Relaxed surfaces of Ti3Nb2WO14 (C2/m)

Miller indices refer to the conventional cell with roughly a = 68.0 Å, b = 3.8 Å, c = 3.9 Å, beta = 90.2°. A slab's termination, or an adsorbate's site, needn't be the most stable one. Unless it was free, the lattice is the bulk crystal's, which may come from another functional.

A (100) slab (4 Nb, 28 O, 6 Ti and 2 W atoms), relaxed in r2SCAN+rVV10:
40
Lattice="3.7664 0 0 0 3.8635 0 0 0 48.1841" pbc="T T F"
O 0 1.159 7.382
W 0 1.04 9.061
O 0 3.118 9.281
O 1.883 1.246 9.573
O 0 1.258 11.362
O 1.883 3.243 11.764
Nb 1.883 1.443 11.879
O 1.883 1.297 13.77
Nb 1.883 1.116 15.669
O 1.883 3.183 15.7
O 0 1.299 16.204
O 1.883 1.32 17.836
Ti 0 1.381 18.253
O 0 3.273 18.603
O 0 1.347 20.184
Ti 0 3.287 20.542
O 1.883 3.278 20.944
O 0 3.277 22.54
Ti 1.883 3.273 22.941
O 1.883 1.345 23.296
O 1.883 3.276 24.888
Ti 1.883 1.347 25.244
O 0 1.343 25.644
O 1.883 1.342 27.24
Ti 0 1.334 27.643
O 0 3.273 28
O 0 1.347 29.581
Ti 0 3.239 29.931
O 1.883 3.3 30.348
O 0 3.321 31.98
O 1.883 1.437 32.484
Nb 1.883 3.504 32.515
O 1.883 3.324 34.414
Nb 1.883 3.178 36.305
O 1.883 1.377 36.42
O 0 3.362 36.823
O 1.883 3.374 38.611
O 0 1.502 38.904
W 0 3.581 39.123
O 0 3.461 40.802

A (100) slab (8 Nb, 56 O, 12 Ti and 4 W atoms), relaxed in r2SCAN+rVV10 with the first 42 atoms held:
80
Lattice="3.7664 0 0 0 3.8635 0 0 0 82.169" pbc="T T F"
O 1.883 1.344 23.296
O 1.883 3.276 24.888
Ti 1.883 1.346 25.244
O 0 1.344 25.644
O 1.883 1.34 27.241
Ti 0 1.335 27.643
O 0 3.272 28.001
O 0 1.346 29.582
Ti 0 3.238 29.932
O 1.883 3.299 30.349
O 0 3.32 31.981
O 1.883 1.435 32.486
Nb 1.883 3.501 32.516
O 1.883 3.322 34.415
Nb 1.883 3.171 36.306
O 1.883 1.372 36.408
O 0 3.358 36.826
O 1.883 3.373 38.601
O 0 1.5 38.892
W 0 3.586 39.112
O 0 3.461 40.794
O 1.883 1.538 41.375
W 1.883 1.413 43.057
O 1.883 3.498 43.277
O 0 1.626 43.568
O 1.883 1.641 45.343
O 0 3.627 45.761
Nb 0 1.827 45.863
O 0 1.677 47.754
Nb 0 1.497 49.653
O 0 3.564 49.683
O 1.883 1.679 50.188
O 0 1.7 51.82
Ti 1.883 1.761 52.237
O 1.883 3.653 52.587
O 1.883 1.727 54.168
Ti 1.883 3.664 54.526
O 0 3.659 54.928
O 1.883 3.655 56.525
Ti 0 3.653 56.925
O 0 1.723 57.281
O 0 3.654 58.873
O 0 1.159 7.382
W 0 1.04 9.061
O 0 3.118 9.281
O 1.883 1.246 9.573
O 0 1.258 11.362
O 1.883 3.243 11.764
Nb 1.883 1.443 11.879
O 1.883 1.297 13.77
Nb 1.883 1.116 15.669
O 1.883 3.183 15.7
O 0 1.299 16.204
O 1.883 1.32 17.836
Ti 0 1.381 18.253
O 0 3.273 18.603
O 0 1.347 20.184
Ti 0 3.287 20.542
O 1.883 3.278 20.944
O 0 3.277 22.54
Ti 1.883 3.273 22.941
Ti 0 1.725 59.228
O 1.883 1.722 59.629
O 0 1.72 61.225
Ti 1.883 1.712 61.627
O 1.883 3.652 61.985
O 1.883 1.725 63.566
Ti 1.883 3.618 63.916
O 0 3.679 64.333
O 1.883 3.7 65.965
Nb 0 0.019 66.5
O 0 1.816 66.469
O 0 3.702 68.399
Nb 0 3.556 70.29
O 0 1.755 70.405
O 1.883 3.74 70.807
O 0 3.752 72.596
O 1.883 1.88 72.888
W 1.883 0.095 73.108
O 1.883 3.839 74.787
